Relaxed point defects in HgZn3Se4 (Pmn21)

Each is one defect in a periodic cell, named by the atoms that it adds and removes. Nearby atoms may have rearranged, and its site needn't be the most stable one. Unless it was free, the lattice is the bulk crystal's, which may come from another functional.

One Se vacancy (Hg6Se23Zn18, charge +2), relaxed in r2SCAN+rVV10:
47
Lattice="0 7.0309 -6.6899 8.1273 0 -6.6899 -8.1273 -7.0309 -6.6899" pbc="T T T"
Zn 0.017 -1.799 -16.613
Zn 2.564 2.709 -16.591
Se 0.019 -1.345 -14.298
Se 2.162 2.399 -14.29
Hg -0.043 -5.887 -13.963
Se -4.056 -1.138 -14.016
Zn 6.081 4.643 -13.457
Zn -2.022 -2.35 -13.415
Zn 2.067 -2.353 -13.416
Zn -4.065 1.206 -13.41
Hg -0.006 1.179 -13.403
Zn 4.088 1.21 -13.389
Se -4.094 -5.785 -10.999
Se -6.116 -2.422 -10.992
Se 1.871 -2.367 -10.988
Se -1.897 -2.326 -10.98
Se -3.991 1.328 -10.978
Se 4.039 1.336 -10.965
Se 1.909 4.628 -10.972
Se 6.144 4.66 -11.006
Se 0.027 1.115 -10.775
Zn -6.096 -4.708 -10.122
Zn -1.948 2.359 -10.077
Zn 2.017 2.375 -10.081
Zn 6.034 2.387 -10.118
Zn -2.546 -4.34 -9.963
Zn 0.004 -1.179 -9.969
Hg 4.065 -1.126 -10.041
Hg -4.051 -1.092 -9.925
Hg 3.999 5.819 -9.922
Se -5.945 -4.613 -7.638
Se -2.161 -4.631 -7.637
Se 0.016 -1.354 -7.572
Se -2.148 2.382 -7.641
Se 2.115 2.378 -7.644
Se 5.891 2.437 -7.631
Se 0.016 5.631 -7.609
Se 4.076 -1.156 -7.402
Se -4.037 -1.144 -7.332
Zn 4.012 1.175 -6.757
Zn 2.066 4.624 -6.753
Zn -2.008 -2.372 -6.69
Zn 2.069 -2.352 -6.711
Hg -0.024 1.146 -6.675
Se -1.934 -2.409 -4.263
Se -0.038 1.138 -4.015
Zn -0.014 -1.233 -3.389

One Se vacancy (Hg6Se23Zn18, charge -2), relaxed in r2SCAN+rVV10:
47
Lattice="0 7.0309 -6.6899 8.1273 0 -6.6899 -8.1273 -7.0309 -6.6899" pbc="T T T"
Se 0.125 1.27 -17.434
Zn 0.002 -1.116 -16.837
Zn 2.237 2.292 -16.59
Se -0.101 -1.249 -14.431
Se 2.154 2.371 -14.163
Se -4.114 -1.085 -14.065
Hg 0.005 -5.793 -13.439
Zn -2.068 -2.323 -13.429
Zn -4.119 1.276 -13.388
Zn 5.988 4.719 -13.449
Hg -0.081 1.205 -13.306
Zn 4.112 1.217 -13.255
Zn 1.856 -2.085 -13.056
Zn 0.598 -1.372 -11.061
Se -1.73 -2.324 -10.999
Se 6.205 4.66 -10.994
Se -4.04 -5.601 -10.927
Se -6.169 -2.347 -10.948
Se -3.96 1.231 -10.931
Se 1.908 4.668 -10.93
Se 4.088 1.119 -10.839
Se 0.076 1.099 -10.676
Hg 3.136 -2.308 -10.2
Zn -1.952 -4.579 -10.093
Zn 6.032 2.348 -10.117
Zn -1.942 2.418 -10.088
Zn 2.135 2.355 -10.128
Zn -6.109 -4.593 -9.992
Hg 4.064 5.932 -10.043
Hg -3.922 -1.26 -9.878
Se 0.053 -1.405 -7.764
Se -2.191 -4.586 -7.632
Se -2.137 2.406 -7.605
Se 2.123 2.427 -7.628
Se 5.936 2.435 -7.629
Se -0.027 5.733 -7.578
Se -5.995 -4.414 -7.505
Se 4.037 -1.085 -7.508
Se -4.088 -1.156 -7.256
Zn 2.067 -2.276 -6.696
Hg -0.006 1.003 -6.737
Zn 4.029 1.196 -6.718
Zn 2.012 4.674 -6.71
Zn -1.915 -2.323 -6.644
Se -2.024 -2.329 -4.222
Se 0.023 1.168 -4.031
Zn -0.071 -1.203 -3.358

One Se vacancy (Hg6Se23Zn18, charge -1, atomic moments summing to 0.5 μB), relaxed in r2SCAN+rVV10:
47
Lattice="0 7.0309 -6.6899 8.1273 0 -6.6899 -8.1273 -7.0309 -6.6899" pbc="T T T"
Se 0.098 1.17 -17.399
Zn 0.015 -1.211 -16.738
Zn 2.19 2.328 -16.732
Se 0.047 -1.28 -14.261
Se 2.174 2.458 -14.292
Se -4.014 -1.125 -14.034
Zn 2.144 -2.332 -13.7
Hg -0.073 -5.912 -13.38
Zn -1.984 -2.371 -13.383
Zn -4.005 1.227 -13.362
Zn 5.996 4.731 -13.438
Hg 0.04 1.249 -13.285
Zn 4.071 1.289 -13.273
Se -4.005 -5.656 -10.963
Se -1.68 -2.384 -10.954
Se 6.215 4.623 -10.967
Se 1.914 4.682 -10.954
Se -6.171 -2.395 -10.936
Se 4.039 1.111 -10.876
Se -3.957 1.295 -10.927
Hg 2.562 -2.099 -10.67
Se 0.002 1.289 -10.667
Zn -6.083 -4.675 -10.07
Zn -1.952 -4.636 -10.058
Zn 6.014 2.298 -10.128
Zn 2.156 2.398 -10.104
Zn -2.02 2.573 -10.056
Hg -3.914 -1.224 -10.022
Zn 0.174 -1.065 -10.046
Hg 4.077 5.899 -10.014
Se -5.969 -4.659 -7.582
Se -2.119 -4.601 -7.608
Se 0.041 -1.327 -7.601
Se 4.072 -1.114 -7.64
Se -2.152 2.422 -7.59
Se 2.179 2.412 -7.622
Se 5.967 2.422 -7.632
Se 0.015 5.662 -7.597
Se -3.974 -1.1 -7.342
Zn 2.164 -2.242 -6.706
Zn 4.071 1.122 -6.748
Hg 0.004 1.187 -6.675
Zn 2.073 4.659 -6.705
Zn -1.944 -2.372 -6.58
Se -2.163 -2.209 -4.194
Se 0.011 1.137 -4.012
Zn -0.105 -1.247 -3.383

One Hg vacancy (Hg5Se24Zn18, charge -2), relaxed in r2SCAN+rVV10:
47
Lattice="0 7.0309 -6.6899 8.1273 0 -6.6899 -8.1273 -7.0309 -6.6899" pbc="T T T"
Se -0.01 1.134 -17.661
Zn -0.003 -1.09 -16.771
Zn 1.908 2.306 -16.806
Se 0.011 -1.342 -14.313
Se 2.134 2.398 -14.327
Se -4.051 -1.159 -14.065
Zn -2.029 -2.478 -13.485
Zn 2.043 -2.487 -13.484
Zn -4.179 1.243 -13.455
Hg -0.045 1.138 -13.401
Zn 4.055 1.21 -13.404
Zn 6.205 4.7 -13.449
Se -4.062 -5.647 -10.959
Se -6.238 -2.418 -10.966
Se -1.919 -2.398 -10.991
Se 1.934 -2.411 -10.988
Se -4.076 1.369 -10.968
Se 4.092 1.353 -10.951
Se 1.919 4.646 -10.954
Se 6.233 4.62 -10.966
Se -0.007 1.132 -10.728
Zn -1.923 -4.713 -10.115
Hg -4.085 -1.153 -10.09
Zn 0.003 -1.232 -10.083
Zn -2.038 2.387 -10.081
Zn 2.033 2.372 -10.079
Hg 4.058 -1.154 -10.003
Hg 4.111 5.921 -10.031
Zn -6.09 -4.653 -9.947
Zn 6.116 2.392 -9.934
Se -2.189 -4.646 -7.644
Se 0.018 -1.346 -7.626
Se -2.147 2.396 -7.626
Se 2.174 2.39 -7.635
Se -6.19 -4.758 -7.548
Se 6.21 2.273 -7.534
Se 0.014 5.881 -7.53
Se -4.072 -1.148 -7.4
Se 4.095 -1.13 -7.355
Zn -2.033 -2.377 -6.758
Zn 4.184 1.285 -6.751
Zn 1.965 4.696 -6.766
Zn 2.068 -2.362 -6.718
Hg 0.016 1.177 -6.64
Se -1.894 -2.378 -4.294
Se -0.002 1.12 -4.032
Zn 0.008 -1.22 -3.232

One Zn vacancy (Hg6Se24Zn17, charge -2), relaxed in r2SCAN+rVV10:
47
Lattice="0 7.0309 -6.6899 8.1273 0 -6.6899 -8.1273 -7.0309 -6.6899" pbc="T T T"
Se 0.003 1.131 -17.404
Zn 2.056 2.449 -16.81
Zn 0.012 -1.209 -16.713
Se 0.013 -1.341 -14.294
Se 2.128 2.392 -14.332
Se -4.046 -1.14 -14.054
Zn -4.04 1.231 -13.377
Zn 4.051 1.219 -13.412
Zn 6.07 4.659 -13.439
Hg -0.016 -5.854 -13.35
Zn -2.018 -2.389 -13.337
Zn 2.075 -2.37 -13.335
Hg -0.016 1.194 -13.222
Se -4.05 -5.67 -10.967
Se -6.182 -2.374 -10.957
Se 1.718 -2.359 -10.955
Se -1.707 -2.336 -10.955
Se 4.031 1.343 -10.956
Se 1.921 4.65 -10.958
Se 6.218 4.643 -10.981
Se -4.04 1.343 -10.938
Se -0.005 1.023 -10.649
Zn -6.101 -4.645 -10.085
Zn -2.014 -4.555 -10.117
Hg -3.875 -1.229 -10.087
Hg 3.884 -1.247 -10.113
Zn -1.932 2.375 -10.127
Zn 1.926 2.356 -10.103
Zn 6.07 2.361 -10.105
Hg 4.069 5.9 -10.014
Se 0.008 -1.388 -7.752
Se -5.975 -4.643 -7.633
Se -2.143 -4.628 -7.641
Se -2.147 2.397 -7.636
Se 2.113 2.39 -7.622
Se 5.958 2.392 -7.645
Se 0.005 5.691 -7.601
Se -4.047 -1.14 -7.398
Se 4.045 -1.146 -7.405
Zn -1.953 -2.33 -6.732
Zn 1.961 -2.35 -6.737
Hg -0.045 0.98 -6.741
Zn 4.041 1.2 -6.733
Zn 2.05 4.649 -6.716
Se -1.939 -2.351 -4.266
Se -0.006 1.151 -4.049
Zn -0.007 -1.195 -3.364

One Zn vacancy (Hg6Se24Zn17, charge -1, atomic moments summing to 0.7 μB), relaxed in r2SCAN+rVV10:
47
Lattice="0 7.0309 -6.6899 8.1273 0 -6.6899 -8.1273 -7.0309 -6.6899" pbc="T T T"
Se 0.025 1.126 -17.411
Zn 2.052 2.463 -16.796
Zn 0.023 -1.221 -16.726
Se 0.014 -1.338 -14.306
Se 2.126 2.4 -14.321
Se -4.045 -1.134 -14.062
Hg -0.011 -5.864 -13.357
Zn -2.02 -2.377 -13.352
Zn 2.062 -2.384 -13.352
Zn -4.047 1.235 -13.383
Zn 4.052 1.224 -13.411
Zn 6.066 4.661 -13.435
Hg -0.009 1.173 -13.245
Se -4.028 -5.661 -10.967
Se -6.157 -2.376 -10.96
Se -1.723 -2.358 -10.96
Se 1.71 -2.347 -10.966
Se 4.036 1.34 -10.955
Se 1.915 4.634 -10.959
Se 6.219 4.642 -10.981
Se -4.057 1.352 -10.944
Se -0.025 1.035 -10.663
Zn -6.091 -4.652 -10.088
Zn -1.979 -4.598 -10.089
Hg -3.881 -1.2 -10.076
Hg 3.886 -1.235 -10.094
Zn 1.944 2.338 -10.085
Zn -1.964 2.37 -10.112
Zn 6.08 2.361 -10.095
Hg 4.064 5.896 -10.021
Se -0.003 -1.375 -7.772
Se -5.976 -4.646 -7.64
Se -2.133 -4.619 -7.629
Se -2.145 2.396 -7.633
Se 2.112 2.389 -7.62
Se 5.968 2.398 -7.638
Se 0.002 5.687 -7.603
Se -4.052 -1.14 -7.391
Se 4.039 -1.144 -7.4
Zn -1.964 -2.317 -6.723
Zn 1.943 -2.337 -6.737
Hg -0.046 0.983 -6.732
Zn 4.045 1.209 -6.731
Zn 2.05 4.656 -6.72
Se -1.946 -2.36 -4.265
Se 0.002 1.147 -4.051
Zn -0.01 -1.202 -3.361

One interstitial Se atom (Hg6Se25Zn18, charge -2), loosely relaxed in r2SCAN+rVV10:
49
Lattice="0 7.0309 -6.6899 8.1273 0 -6.6899 -8.1273 -7.0309 -6.6899" pbc="T T T"
Se -0.172 0.982 -17.397
Zn 0.207 -1.264 -16.603
Zn 1.868 1.907 -16.649
Se 2.047 2.31 -14.253
Se 0.088 -1.291 -14.186
Se -4.011 -1.203 -14.095
Zn -1.945 -2.391 -13.436
Zn -4.119 1.148 -13.417
Zn 6.097 4.694 -13.361
Hg 0.004 -5.916 -13.333
Zn 2.04 -2.499 -13.28
Zn 3.981 1.211 -13.214
Hg -0.118 1.272 -13.069
Se -4.028 -5.73 -10.998
Se 2.208 -3.064 -10.955
Se -1.674 -2.47 -10.988
Se 1.853 0.046 -10.982
Se -4.193 1.097 -10.966
Se 4.327 2.089 -11.016
Se 1.901 4.661 -11
Se -6.036 -2.411 -10.925
Se 6.425 4.765 -10.937
Se -0.601 1.673 -10.579
Zn -6.082 -4.72 -10.163
Hg 4.155 -0.622 -10.174
Zn 0.433 -1.618 -10.081
Zn 1.858 2.326 -10.128
Zn 6.442 2.471 -10.097
Zn -2.624 2.716 -10.062
Hg 4.116 5.773 -10.094
Zn -2.075 -4.664 -10.038
Hg -3.702 -1.228 -9.923
Se -6.016 -4.717 -7.71
Se 0.006 -1.424 -7.658
Se 2.147 2.386 -7.658
Se 6.029 2.381 -7.651
Se -2.246 -4.606 -7.613
Se -2.344 2.486 -7.634
Se 0.037 5.646 -7.621
Se 4.098 -1.139 -7.437
Se -4.103 -1.129 -7.322
Hg -0.141 1.169 -7.085
Zn 2.089 -2.381 -6.768
Zn 4.074 1.184 -6.764
Zn -2.071 -2.342 -6.695
Zn 2.073 4.63 -6.688
Se -2.051 -2.148 -4.247
Se 0.093 1.094 -4.248
Zn 0.019 -1.18 -3.382

One interstitial Se atom (Hg6Se25Zn18, charge -1, atomic moments summing to 0.7 μB), loosely relaxed in r2SCAN+rVV10:
49
Lattice="0 7.0309 -6.6899 8.1273 0 -6.6899 -8.1273 -7.0309 -6.6899" pbc="T T T"
Se -0.044 1.056 -17.386
Zn 0.094 -1.242 -16.707
Zn 2.061 2.025 -16.685
Se 0.041 -1.41 -14.273
Se 2.188 2.34 -14.282
Se -4.019 -1.2 -14.071
Hg -0.024 1.081 -13.459
Zn 2.041 -2.502 -13.362
Zn -2.007 -2.424 -13.407
Zn -4.068 1.142 -13.425
Zn 6.102 4.654 -13.431
Hg 0.011 -5.943 -13.335
Zn 4.082 1.192 -13.305
Se -0.335 2.397 -11.139
Se -4 -5.651 -11.037
Se 1.981 -2.882 -10.988
Se -1.846 -2.394 -10.967
Se -4.069 1.106 -10.975
Se 4.332 1.749 -10.979
Se 6.329 4.716 -10.985
Se -6.137 -2.439 -10.937
Se 2.027 4.806 -10.925
Se 1.361 0.276 -10.79
Hg 3.788 -0.822 -10.238
Zn -6.064 -4.739 -10.127
Zn -2.025 -4.639 -10.088
Zn 2.123 2.509 -10.061
Zn 6.384 2.477 -10.067
Zn -2.388 2.504 -9.991
Hg 4.189 5.959 -10.038
Zn 0.175 -1.593 -9.946
Hg -3.977 -1.302 -9.854
Se -5.986 -4.732 -7.682
Se -2.222 -4.644 -7.667
Se -2.155 2.361 -7.61
Se 2.174 2.396 -7.628
Se 6.034 2.36 -7.633
Se 0.04 5.636 -7.62
Se -0.002 -1.508 -7.52
Se 4.094 -1.178 -7.45
Se -4.072 -1.182 -7.255
Hg 0.019 1.057 -6.87
Zn 4.092 1.138 -6.788
Zn 2.134 -2.394 -6.674
Zn 2.074 4.639 -6.691
Zn -2.045 -2.467 -6.561
Se -2.165 -2.192 -4.142
Se 0.078 1.09 -4.146
Zn -0.036 -1.228 -3.382

One interstitial Hg atom (Hg7Se24Zn18, charge +2), loosely relaxed in r2SCAN+rVV10:
49
Lattice="0 7.0309 -6.6899 8.1273 0 -6.6899 -8.1273 -7.0309 -6.6899" pbc="T T T"
Se -0.072 1.036 -17.434
Zn -0.015 -1.268 -16.773
Zn 1.95 2.153 -16.754
Se -0.03 -1.394 -14.354
Se 2.152 2.327 -14.344
Se -4.046 -1.21 -14.064
Zn 1.969 -2.484 -13.592
Zn 4.062 1.075 -13.543
Zn 6.2 4.547 -13.453
Hg -0.023 -5.909 -13.362
Zn -2.027 -2.422 -13.424
Zn -4.064 1.124 -13.402
Hg -0.013 1.085 -13.433
Se 1.629 -2.649 -11.104
Se 4.05 1.582 -11.106
Hg 4.073 -2.478 -10.972
Se -6.224 -2.435 -10.98
Se -1.874 -2.415 -10.98
Se -4.04 1.29 -10.954
Se 1.895 4.716 -10.989
Se 6.19 4.656 -11.019
Se -4.074 -5.67 -10.878
Se 0.12 1.069 -10.787
Zn -6.135 -4.673 -10.066
Zn -2.014 -4.668 -10.071
Hg -4.063 -1.246 -10.082
Zn -1.909 2.176 -10.087
Zn 1.967 2.502 -10.06
Zn 6.143 2.464 -10.069
Zn -0.021 -1.183 -10.021
Hg 4.079 5.896 -9.994
Hg 4.037 -0.108 -9.351
Se -2.154 2.313 -7.675
Se -5.986 -4.761 -7.647
Se -2.158 -4.72 -7.638
Se 0.047 -1.348 -7.634
Se 2.157 2.342 -7.63
Se 5.962 2.343 -7.632
Se 0.04 5.644 -7.597
Se -4.057 -1.263 -7.39
Se 4.089 -1.205 -7.147
Zn -1.948 -2.456 -6.865
Zn 1.986 -2.471 -6.74
Hg -0.009 1.142 -6.676
Zn 2.076 4.609 -6.724
Zn 4.071 1.267 -6.561
Se -1.6 -2.578 -4.382
Se -0.044 1.165 -4.052
Zn 0.059 -1.092 -3.282

One interstitial Hg atom (Hg7Se24Zn18, charge +1, atomic moments summing to 0.6 μB), relaxed in r2SCAN+rVV10:
49
Lattice="0 7.0309 -6.6899 8.1273 0 -6.6899 -8.1273 -7.0309 -6.6899" pbc="T T T"
Se -0.065 1.019 -17.43
Zn 0.012 -1.276 -16.76
Zn 1.965 2.136 -16.743
Se -0.015 -1.38 -14.344
Se 2.153 2.357 -14.342
Se -4.049 -1.21 -14.088
Zn 1.995 -2.483 -13.605
Zn 4.062 1.135 -13.471
Hg -0.02 -5.902 -13.361
Zn -2.026 -2.41 -13.419
Zn -4.064 1.118 -13.416
Hg 0.003 1.113 -13.411
Zn 6.147 4.565 -13.413
Se 1.565 -2.765 -11.182
Se 4.049 1.758 -11.114
Se -6.211 -2.45 -10.983
Se -1.885 -2.399 -10.971
Hg 4.067 -2.409 -10.981
Se -4.038 1.279 -10.963
Se 6.236 4.65 -10.977
Se -4.067 -5.65 -10.881
Se 1.871 4.731 -10.944
Se 0.13 1.029 -10.769
Zn -6.155 -4.703 -10.097
Zn -2.003 -4.661 -10.086
Hg -4.061 -1.232 -10.057
Zn -1.908 2.161 -10.087
Hg 4.087 5.888 -10.055
Zn 0.054 -1.245 -10.046
Zn 6.137 2.449 -10.049
Zn 1.96 2.497 -10.047
Hg 3.993 -0.206 -9.435
Se -5.982 -4.763 -7.677
Se -2.156 -4.727 -7.655
Se -2.156 2.334 -7.681
Se 0.074 -1.355 -7.649
Se 2.143 2.353 -7.615
Se 5.967 2.355 -7.617
Se 0.001 5.646 -7.584
Se -4.044 -1.22 -7.363
Se 4.084 -1.16 -7.025
Zn -1.937 -2.455 -6.891
Zn 2.023 -2.438 -6.695
Hg -0.025 1.136 -6.687
Zn 2.059 4.626 -6.735
Zn 4.068 1.268 -6.578
Se -1.545 -2.674 -4.455
Se -0.07 1.128 -4.056
Zn -0.02 -1.143 -3.283

One interstitial Zn atom (Hg6Se24Zn19, charge +2), loosely relaxed in r2SCAN+rVV10:
49
Lattice="0 7.0309 -6.6899 8.1273 0 -6.6899 -8.1273 -7.0309 -6.6899" pbc="T T T"
Se 0.005 1.118 -17.439
Zn -0.008 -1.2 -16.765
Zn 2.024 2.31 -16.782
Se -0.033 -1.358 -14.345
Se 2.138 2.339 -14.349
Se -4.055 -1.191 -14.064
Zn 4.057 1.104 -13.593
Zn 1.897 -2.508 -13.546
Zn -2.023 -2.424 -13.455
Hg -0.058 -5.956 -13.37
Hg -0.008 1.109 -13.389
Zn -4.066 1.166 -13.425
Zn 6.207 4.538 -13.384
Se 4.056 1.42 -11.082
Se -6.262 -2.453 -10.986
Se -1.808 -2.438 -10.996
Se 1.932 -2.44 -11.024
Se -4.049 1.347 -10.974
Se 1.891 4.647 -10.96
Se 6.206 4.631 -10.956
Se -4.055 -5.665 -10.882
Se 0.004 1.157 -10.76
Hg -4.043 -1.222 -10.497
Zn -1.992 -4.681 -10.066
Zn 0.027 -1.145 -10.087
Zn -2.022 2.349 -10.082
Zn 1.975 2.412 -10.067
Zn 6.144 2.396 -10.067
Zn -6.115 -4.69 -10.048
Hg 4.058 5.89 -10.01
Hg 4.071 -0.412 -9.394
Se 0.083 -1.344 -7.667
Se -2.143 2.327 -7.652
Se -6.018 -4.755 -7.631
Se -2.146 -4.703 -7.639
Se 2.167 2.336 -7.638
Se 5.954 2.335 -7.633
Se 0.013 5.626 -7.631
Se -4.058 -1.263 -7.481
Se 4.096 -1.225 -7.074
Zn -1.875 -2.455 -6.856
Zn 2.05 4.607 -6.754
Zn 1.985 -2.482 -6.7
Hg 0.01 1.137 -6.678
Zn 4.064 1.247 -6.581
Zn -4.064 -1.692 -5.088
Se -1.915 -2.408 -4.331
Se -0.014 1.13 -4.052
Zn -0.002 -1.171 -3.353

One interstitial Zn atom (Hg6Se24Zn19, charge +1, atomic moments summing to 0.7 μB), relaxed in r2SCAN+rVV10:
49
Lattice="0 7.0309 -6.6899 8.1273 0 -6.6899 -8.1273 -7.0309 -6.6899" pbc="T T T"
Se 0.002 1.099 -17.445
Zn 2.023 2.275 -16.782
Zn 0.013 -1.198 -16.742
Se 2.142 2.368 -14.361
Se -0.028 -1.344 -14.329
Se -4.062 -1.197 -14.087
Zn 1.921 -2.511 -13.581
Zn 4.067 1.189 -13.498
Hg -0.06 -5.941 -13.382
Zn -2.03 -2.408 -13.442
Zn -4.067 1.146 -13.434
Hg 0.017 1.138 -13.378
Zn 6.159 4.574 -13.368
Zn 4.077 -1.693 -11.675
Se 1.875 -2.565 -11.118
Se 4.047 1.655 -11.104
Se -6.249 -2.454 -10.98
Se -1.811 -2.427 -10.983
Se -4.044 1.315 -10.979
Se -4.058 -5.652 -10.884
Se 1.841 4.684 -10.927
Se 6.248 4.656 -10.933
Se 0.049 1.101 -10.753
Hg -4.039 -1.233 -10.41
Zn -6.146 -4.718 -10.085
Zn -1.988 -4.683 -10.082
Zn 0.104 -1.208 -10.101
Zn -1.984 2.292 -10.106
Zn 1.985 2.435 -10.063
Zn 6.109 2.414 -10.07
Hg 4.053 5.87 -10.068
Hg 4.061 -0.558 -9.44
Se -6.008 -4.766 -7.668
Se -2.146 -4.726 -7.66
Se 0.101 -1.35 -7.678
Se -2.139 2.363 -7.68
Se 2.15 2.351 -7.627
Se 5.952 2.356 -7.628
Se -0.011 5.637 -7.623
Se -4.048 -1.208 -7.405
Se 4.084 -1.174 -6.959
Zn -1.874 -2.47 -6.897
Zn 2.037 4.621 -6.756
Zn 2.018 -2.456 -6.668
Hg -0.017 1.135 -6.693
Zn 4.057 1.257 -6.597
Se -1.832 -2.531 -4.427
Se -0.062 1.122 -4.061
Zn -0.078 -1.18 -3.351

Hg in place of one Se atom (Hg7Se23Zn18, charge +2), relaxed in r2SCAN+rVV10:
48
Lattice="0 7.0309 -6.6899 8.1273 0 -6.6899 -8.1273 -7.0309 -6.6899" pbc="T T T"
Hg 0.051 1.174 -17.378
Zn 0.009 -1.639 -16.635
Zn 2.43 2.626 -16.627
Se 0.014 -1.336 -14.277
Se 2.162 2.405 -14.278
Se -4.064 -1.143 -14.004
Hg -0.041 -5.902 -13.807
Zn -2.033 -2.335 -13.378
Zn 2.074 -2.342 -13.405
Zn -4.046 1.195 -13.401
Zn 4.086 1.206 -13.36
Zn 6.053 4.637 -13.417
Hg 0.016 1.171 -13.348
Se 1.878 -2.358 -10.971
Se -3.988 1.355 -10.968
Se 6.148 4.647 -10.966
Se -4.113 -5.783 -10.948
Se -6.13 -2.433 -10.939
Se -1.908 -2.328 -10.947
Se 4.054 1.348 -10.931
Se 1.89 4.617 -10.936
Se 0.013 1.116 -10.729
Zn -6.107 -4.709 -10.037
Zn -2.462 -4.401 -9.965
Zn 0 -1.182 -9.954
Hg 4.073 -1.123 -10.016
Zn -1.95 2.38 -10.033
Zn 2.015 2.361 -10.047
Zn 6.058 2.377 -10.045
Hg -4.071 -1.064 -9.931
Hg 3.993 5.807 -9.919
Se -5.951 -4.624 -7.577
Se -2.137 -4.644 -7.618
Se 0.017 -1.345 -7.552
Se -2.145 2.377 -7.604
Se 2.118 2.381 -7.608
Se 5.903 2.438 -7.57
Se 0.009 5.626 -7.556
Se 4.062 -1.147 -7.371
Se -4.03 -1.142 -7.325
Zn -1.999 -2.375 -6.681
Zn 2.056 -2.346 -6.675
Zn 4.01 1.181 -6.703
Zn 2.069 4.621 -6.694
Hg -0.019 1.149 -6.624
Se -1.92 -2.399 -4.246
Se -0.031 1.143 -3.974
Zn -0.014 -1.215 -3.334

Hg in place of one Se atom (Hg7Se23Zn18, charge -2), relaxed in r2SCAN+rVV10:
48
Lattice="0 7.0309 -6.6899 8.1273 0 -6.6899 -8.1273 -7.0309 -6.6899" pbc="T T T"
Se 0.131 1.159 -17.33
Zn -0.111 -1.212 -16.856
Zn 2.535 2.685 -16.759
Se 0.007 -1.276 -14.429
Se 2.177 2.451 -14.286
Zn 2.104 -2.494 -13.97
Se -4.01 -1.195 -14.024
Zn -1.924 -2.378 -13.364
Zn -4.014 1.179 -13.397
Zn 6.07 4.634 -13.411
Hg -0.001 -5.871 -13.261
Hg 0.048 1.201 -13.325
Zn 4.025 1.23 -13.28
Hg 1.065 -2.925 -11.7
Se -3.961 -5.626 -10.985
Se -6.339 -2.478 -11.025
Se -3.942 1.2 -10.964
Se 6.106 4.589 -10.97
Se -1.714 -2.294 -10.915
Se 4.044 1.146 -10.868
Se 1.87 4.693 -10.888
Se -0.011 1.324 -10.691
Zn -6.123 -4.764 -10.242
Zn -1.912 -4.6 -10.08
Hg -4.059 -1.355 -10.089
Zn 6.021 2.301 -10.106
Zn 2.129 2.4 -10.103
Zn -2.059 2.52 -10.097
Hg 4.028 5.966 -9.987
Hg 2.904 -1.596 -9.903
Zn 0.328 -0.978 -9.935
Se -5.944 -4.848 -7.823
Se -2.133 -4.616 -7.614
Se -2.187 2.366 -7.614
Se 2.166 2.363 -7.629
Se 6.025 2.411 -7.628
Se -0.016 5.681 -7.596
Se -0.045 -1.396 -7.504
Se -4.067 -1.135 -7.368
Se 4.102 -1.128 -7.354
Zn 2.03 4.632 -6.76
Hg -0.026 1.128 -6.725
Zn 4.115 1.192 -6.732
Zn 2.091 -2.305 -6.626
Zn -2.081 -2.385 -6.543
Se -2.235 -2.225 -4.145
Se -0.056 1.089 -4.069
Zn -0.175 -1.263 -3.371

Hg in place of one Se atom (Hg7Se23Zn18, charge -4), relaxed in r2SCAN+rVV10:
48
Lattice="0 7.0309 -6.6899 8.1273 0 -6.6899 -8.1273 -7.0309 -6.6899" pbc="T T T"
Zn -0.099 -1.272 -16.671
Zn 2.529 2.741 -16.611
Se 0.089 1.122 -16.37
Se 0.088 -1.555 -14.228
Se 2.336 2.692 -14.18
Se -3.989 -1.178 -13.958
Zn 2.206 -2.683 -13.874
Hg 0.016 1.272 -13.615
Zn 6.097 4.674 -13.511
Zn -1.967 -2.522 -13.368
Zn -4.142 1.232 -13.353
Zn 4.059 1.275 -13.321
Hg -0.127 -6.108 -12.671
Hg 0.876 -3.453 -11.713
Se -3.914 -5.641 -11.055
Se -6.418 -2.499 -11.081
Se 6.134 4.686 -11.044
Se -1.739 -2.358 -10.909
Se 4.067 1.197 -10.925
Se -3.992 1.273 -10.915
Se -0.009 1.291 -10.89
Se 1.908 4.737 -10.91
Zn -6.042 -4.747 -10.256
Hg 2.886 -1.58 -10.152
Hg -4.103 -1.356 -10.167
Zn 2.091 2.397 -10.196
Zn 6.015 2.409 -10.174
Zn -2.012 2.53 -10.184
Zn 0.324 -1.06 -10.122
Zn -1.982 -4.608 -9.921
Hg 4.074 5.979 -9.911
Se -6.053 -4.972 -7.865
Se 6.075 2.39 -7.771
Se -2.14 2.368 -7.679
Se 2.214 2.359 -7.711
Se 0.007 5.607 -7.727
Se -0.005 -1.349 -7.607
Se -2.359 -4.424 -7.498
Se 4.149 -1.057 -7.486
Se -4.135 -1.083 -7.369
Hg 0.031 1.173 -6.776
Zn 4.22 1.238 -6.84
Zn 2.003 4.619 -6.825
Zn -2.079 -2.207 -6.569
Zn 2.164 -2.094 -6.615
Se -2.2 -2.182 -4.177
Se -0.033 1.137 -4.142
Zn -0.141 -1.212 -3.43
